Relaxed structures: amorphous In20Ge13Sb8Se59

A learned potential made each cell by melting and quenching, and DFT then relaxed it at 0 K.

A cell of the glass, with its volume free (13 Ge, 20 In, 8 Sb and 59 Se atoms), relaxed in r2SCAN+rVV10:
100
Lattice="14.2573 0 0 0 14.2573 0 0 0 14.2573" pbc="T T T"
Se 2.927 10.466 0.093
Se 12.197 7.398 0.178
Se 6.326 10.57 0.166
Sb 4.446 6.968 0.252
Sb 8.42 11.858 0.884
Se 4.006 0.44 1.158
Se 7.319 2.378 1.55
Se 10.13 4.684 1.564
Se 6.42 6.279 1.931
Ge 11.913 6.108 2.14
Se 14.167 9.999 2.09
Se 11.56 12.532 2.062
Se 14.116 1.409 2.195
In 14.23 13.025 2.255
Ge 6.011 0.489 2.362
Se 8.991 9.694 2.382
Se 2.667 7.311 2.503
Se 13.995 5.029 2.598
In 11.596 9.806 2.823
In 2.706 10.026 2.781
Se 3.237 3.889 2.98
Se 7.379 12.954 2.982
In 5.852 3.767 3.327
Ge 2.978 1.255 3.406
Se 10.412 1.174 3.706
Se 5.288 10.102 3.689
Se 2.148 12.589 3.691
In 4.989 7.514 3.769
Ge 0.202 7.122 3.975
Sb 12.71 2.354 4.142
Se 11.695 7.42 4.12
Se 5.331 1.114 4.519
In 8.799 10.378 5.015
Se 7.318 4.428 5.348
Se 11.422 10.982 5.279
In 11.158 13.555 5.333
Se 1.593 9.612 5.379
In 2.815 4.567 5.464
Se 8.422 7.932 5.733
Se 13.537 0.515 5.963
Ge 1.268 12.028 6.042
Se 0.692 5.87 6.14
Se 4.613 6.478 6.105
In 5.199 10.915 6.202
Sb 8.513 1.762 6.384
Se 7.512 11.989 6.52
Se 3.54 2.54 6.938
Se 10.582 3.444 6.852
Se 3.535 12.832 6.996
In 2.511 7.822 7.067
In 5.852 3.87 7.488
Se 13.243 9.263 7.501
Se 9.899 14.024 7.602
In 11.957 1.443 7.911
Ge 8.085 8.458 8.03
Se 4.652 9.321 8.239
Se 11.843 6.155 8.274
Se 8.055 5.991 8.487
Se 7.393 2.154 8.688
Sb 11.094 8.781 8.99
Se 0.243 3.741 9.083
Ge 10.152 4.587 9.18
In 3.367 11.384 9.216
Se 11.451 11.459 9.222
Se 4.658 5.188 9.407
In 2.899 3.196 9.52
Ge 0.178 9.205 9.539
Se 1.752 7.44 9.575
Se 2.013 0.618 9.951
Se 12.495 0.344 10.212
Se 0.973 11.289 10.246
In 13.567 5.927 10.343
Se 7.854 11.211 10.485
Sb 6.397 13.699 10.661
In 6.967 5.978 10.885
Ge 10.042 12.13 10.953
In 14.224 2.039 11.054
Se 12.73 8.488 11.101
Sb 9.91 0.588 11.34
Se 4.784 1.713 11.419
Se 4.433 12.22 11.51
Se 9.259 7.694 11.784
Se 5.357 7.802 11.79
Se 11.933 4.376 11.876
Ge 2.974 0.101 12.206
Se 8.154 4.092 12.237
Ge 2.395 4.191 12.18
In 7.341 9.387 12.397
Se 1.021 6.196 12.649
Se 10.917 11.03 12.93
Se 7.561 14.247 12.924
In 6.333 2.592 13.347
Se 0.948 2.564 13.389
In 10.182 5.778 13.411
Se 11.084 0.8 13.628
Se 0.074 12.869 13.736
Sb 0.483 10.167 13.789
Se 4.135 4.411 13.941
Ge 13.563 4.805 13.901
Ge 11.911 12.885 14.005

A cell of the glass, with its volume free (13 Ge, 20 In, 8 Sb and 59 Se atoms), relaxed in r2SCAN+rVV10:
100
Lattice="14.1415 0 0 0 14.1415 0 0 0 14.1415" pbc="T T T"
In 11.212 3.189 0.361
Se 12.797 5.632 0.376
Se 5.107 6.802 0.481
Se 9.416 0.988 0.557
Se 1.687 8.162 0.902
Se 5.238 13.947 1.338
In 6.404 8.905 1.381
Ge 13.883 11.523 1.432
Se 11.486 12 1.511
Se 1.406 13.209 1.664
Se 12.949 1.747 1.83
Se 8.06 10.932 2.167
Se 4.243 10.329 2.345
Sb 13.741 7.998 2.395
Se 10.435 4.594 2.599
Se 2.809 2.103 2.979
Se 6.132 3.589 3.016
In 11.471 14.1 3.119
Sb 5.99 12.141 3.152
Se 0.192 4.529 3.365
Se 0.164 10.347 3.501
Se 6.864 7.451 3.641
Se 10.634 8.514 3.577
In 8.576 3.168 3.685
Sb 5.138 1.345 3.827
Se 3.188 6.076 3.821
Se 9.004 0.537 3.991
In 1.164 0.085 4.133
Ge 12.238 3.607 4.258
In 4.533 8.556 4.431
In 8.288 9.561 4.635
Sb 0.873 6.88 4.715
In 11.917 10.632 4.786
Ge 9.72 6.568 4.868
In 2.342 3.746 5.087
Se 12.934 13.289 5.102
Se 3.115 13.034 5.427
Se 5.957 10.449 5.816
Se 2.326 8.961 5.894
Se 9.662 11.562 5.853
Se 11.858 5.56 5.977
Se 0.789 1.839 6.29
Se 8.388 3.742 6.307
Se 4.423 2.479 6.544
In 9.108 1.091 6.594
Se 12.74 9.122 6.837
Ge 2.823 0.713 6.922
Se 8.886 7.848 6.984
Se 11.507 1.815 7.225
Ge 10.607 4 7.295
Se 1.433 5.41 7.344
Se 5.066 6.602 7.467
In 6.455 8.851 7.808
Sb 14.114 11.048 7.938
Ge 2.699 7.615 8.019
In 10.253 9.98 7.983
Se 7.42 13.808 7.953
Se 3.923 10.303 8.524
Se 11.934 12.195 8.742
Se 2.434 14.05 9.094
Ge 5.749 1.165 9.348
Se 7.202 3.219 9.446
Sb 1.041 3.954 9.445
Se 10.787 4.967 9.401
Se 7.8 10.467 9.415
In 13.326 0.529 9.719
In 5.544 5.281 9.686
Ge 4.42 12.556 9.683
Se 0.444 9.414 9.979
Se 10.863 8.56 10.209
Se 3.543 3.645 10.4
In 8.47 13.176 10.35
Ge 2.753 9.891 10.522
Se 10.408 0.811 10.764
In 9.466 3.245 10.814
Se 0.213 5.97 10.88
Se 6.994 6.656 11.334
Ge 11.978 10.548 11.273
Se 3.201 7.727 11.46
In 8.525 9.035 11.585
Se 6.306 13.99 11.603
Se 3.188 11.821 11.752
Se 9.626 11.597 12.163
Se 13.175 2.665 12.361
Se 13.405 13.11 12.462
Sb 11.112 6.649 12.645
Ge 5.3 7.855 12.58
Se 2.787 0.923 12.845
Ge 3.536 3.104 12.856
Ge 0.144 4.699 12.884
Se 6.275 9.976 12.928
Se 9.345 4.431 13.113
In 10.96 13.577 13.232
Se 5.768 3.504 13.435
Se 12.293 9.184 13.523
Sb 0.633 9.999 13.543
In 6.862 1.135 13.833
In 0.388 0.822 13.941
Se 9.335 7.995 13.908
Se 2.195 4.646 14.076

A cell of the glass, with its volume free (13 Ge, 20 In, 8 Sb and 59 Se atoms), relaxed in r2SCAN+rVV10:
100
Lattice="14.2222 0 0 0 14.2222 0 0 0 14.2222" pbc="T T T"
In 11.096 12.039 0.123
In 5.839 6.589 0.206
Ge 1.581 0.765 0.367
Ge 8.797 10.223 0.496
Se 13.816 5.5 0.799
Se 3.754 11.134 0.881
Se 7.282 12.21 0.905
Se 13.403 1.546 1.244
Se 10.158 5.445 1.163
Se 3.429 6.708 1.284
Se 13.879 12.399 1.349
Se 9.273 1.535 1.403
Ge 13.869 10.065 1.402
Se 6.378 4.151 1.505
Se 7.286 8.268 1.613
Se 11.626 9.29 1.624
Ge 8.663 3.74 1.925
Se 2.753 3.383 2.188
In 0.212 3.588 2.542
In 5.909 10.425 2.617
Se 1.179 8.827 2.708
Se 5.548 0.327 2.905
Se 10.393 12.782 3
In 12.692 14.071 3.258
Sb 12.833 7.034 3.713
Sb 8.999 0.617 3.865
In 3.869 1.904 3.977
Se 2.475 12.721 3.971
In 10.531 10.041 4.078
Ge 4.957 12.587 4.146
Sb 6.542 5.363 4.238
Se 8.754 4.019 4.309
Se 4.553 8.761 4.3
Se 10.288 7.326 4.371
Se 8.003 10.656 4.539
In 2.298 10.14 4.647
Se 11.175 1.698 4.764
Se 13.262 4.462 4.756
Se 12.768 10.642 5.216
Se 2.883 5.79 5.406
Se 13.973 13.966 5.528
Se 5.602 3.302 5.7
Se 2.088 2.023 5.872
Se 13.892 7.757 5.998
In 6.558 9.039 6.03
Ge 0.67 5.647 6.19
Se 5.086 13.204 6.532
Ge 2.103 13.268 6.457
Se 7.313 6.562 6.61
Ge 3.435 3.81 6.668
In 9.913 7.001 6.945
Se 9.598 12.911 6.895
In 11.81 0.06 6.975
Se 1.85 10.605 7.132
In 12.736 10.132 7.754
Sb 6.941 1.395 8.142
Se 8.801 3.212 8.138
In 4.267 11.222 8.103
Se 11.319 5.338 8.275
Se 0.5 4.815 8.364
Se 10.351 9.176 8.487
Se 6.184 9.608 8.48
Se 12.273 1.947 8.721
Ge 2.851 4.611 8.948
Se 13.144 12.527 8.947
Se 4.189 6.607 8.957
Sb 8.916 12.039 9.209
Se 2.025 1.154 9.497
Se 14.159 8.621 9.468
Se 5.512 2.757 9.785
In 11.885 7.336 9.795
Se 7.974 6.972 9.989
In 10.072 1.833 10.194
Se 7.983 0.088 10.263
In 7.498 4.428 10.261
Se 3.395 11.386 10.546
Ge 11.31 12.364 10.495
In 13.721 0.99 10.778
Ge 2.021 3.177 10.873
Ge 4.149 6.642 11.317
Ge 0.141 10.587 11.254
In 3.026 13.781 11.335
Se 13.949 3.556 11.422
Se 1.837 6.458 11.712
Se 11.357 0.086 11.938
Se 11.916 10.511 11.852
Se 9.182 3.416 12.121
Se 4.985 8.595 12.34
Se 8.433 9.833 12.292
Se 5.481 4.956 12.36
Se 11.389 7.029 12.426
Sb 8.628 7.287 12.422
Se 0.694 13.664 12.598
Se 4.868 0.114 13.08
Se 2.837 2.757 13.119
Sb 5.505 11.853 13.209
Sb 11.512 4.504 13.361
Se 0.384 9.072 13.49
In 1.955 5.127 13.954
In 2.953 8.862 14.061

A cell of the glass, with its volume free (13 Ge, 20 In, 8 Sb and 59 Se atoms), relaxed in r2SCAN+rVV10:
100
Lattice="14.161 0 0 0 14.161 0 0 0 14.161" pbc="T T T"
Se 11.519 3.727 0.095
In 1.084 10.544 0.077
Se 9.671 12.984 0.311
Se 3.401 1.95 0.444
Se 8.169 2.495 0.589
In 5.869 5.65 0.725
Se 3.855 7.202 0.711
Ge 5.167 11.309 0.673
In 10.507 1.261 0.923
Se 0.55 4.27 0.869
Se 13.163 0.434 1.196
Se 8.435 6.181 1.162
In 11.884 11.883 1.384
Se 10.761 9.3 1.451
Se 5.995 13.611 1.527
In 2.375 5.654 2.14
Se 5.818 3.776 2.585
Se 0.116 10.872 2.568
In 8.245 12.454 2.574
Se 7.385 9.779 2.676
Sb 13.062 7.65 2.875
Sb 1.393 13.141 2.923
Ge 12.759 1.236 3.396
Se 10.449 1.347 3.573
Ge 8.174 3.754 3.637
Se 11.09 6.053 3.63
Ge 3.718 3.919 3.749
Ge 9.765 9.552 3.719
Se 2.903 1.618 3.874
Se 10.537 11.905 3.885
In 5.035 14.111 3.953
Se 13.747 3.314 4.244
Se 0.917 6.483 4.176
Se 4.418 7.492 4.328
Se 3.261 12.085 4.291
Se 7.272 1.529 4.484
Sb 5.847 10.137 4.84
Ge 2.148 8.609 4.917
Se 13.72 13.758 4.882
Se 12.781 9.078 5.058
Se 7.018 12.536 5.063
Ge 11.42 4.05 5.228
Sb 10.743 7.723 5.915
In 0.887 1.673 6.027
Se 7.89 5 5.963
Se 3.976 3.858 6.207
Se 7.627 8.694 6.165
In 4.249 6.423 6.645
In 6.537 2.781 6.696
Se 0.363 11.37 6.952
Se 10.102 1.701 7.101
Se 11.903 5.51 7.281
Se 1.879 7.582 7.293
In 8.86 13.061 7.301
Se 2.838 0.497 7.399
Se 10.55 10.222 7.624
Se 6.245 0.266 7.727
In 9.6 4.174 7.992
Se 4.109 11.361 7.976
Ge 2.036 12.5 8.076
Se 13.885 2.426 8.346
Ge 0.704 4.821 8.542
Ge 7.202 8.379 8.46
In 12.597 11.439 8.769
In 3.294 9.061 8.912
Se 5.227 7.118 8.983
Se 7.005 3.583 9.232
Se 8.826 6.952 9.386
Se 6.949 10.556 9.371
Se 3.021 3.963 9.537
In 10.435 0.951 9.558
Ge 6.656 1.27 9.776
In 1.799 1.51 9.797
In 10.602 8.804 9.945
Se 13.241 9.079 9.933
Se 12.336 13.545 10.242
Se 1.438 12.893 10.37
Se 10.534 3.427 10.571
Se 0.101 5.639 10.934
Se 8.32 0.159 10.969
Se 4.534 0.967 10.955
Sb 3.83 11.858 11.235
Se 2.913 9.423 11.418
Ge 7.445 10.281 11.693
Sb 2.801 5.304 11.776
In 12.777 3.698 11.869
Se 9.786 10.516 11.862
Se 0.464 1.783 12.201
Se 11.084 6.991 12.278
Se 5.629 4.416 12.501
In 12.992 8.784 12.551
Se 6.81 8.288 12.699
Se 6.502 12.123 12.839
Se 13.03 11.411 13.105
Sb 5.594 1.858 13.225
Ge 1.922 3.322 13.376
Sb 9.14 4.44 13.369
In 9.246 8.228 13.666
Se 2.975 12.341 13.8
Se 0.799 7.992 13.993
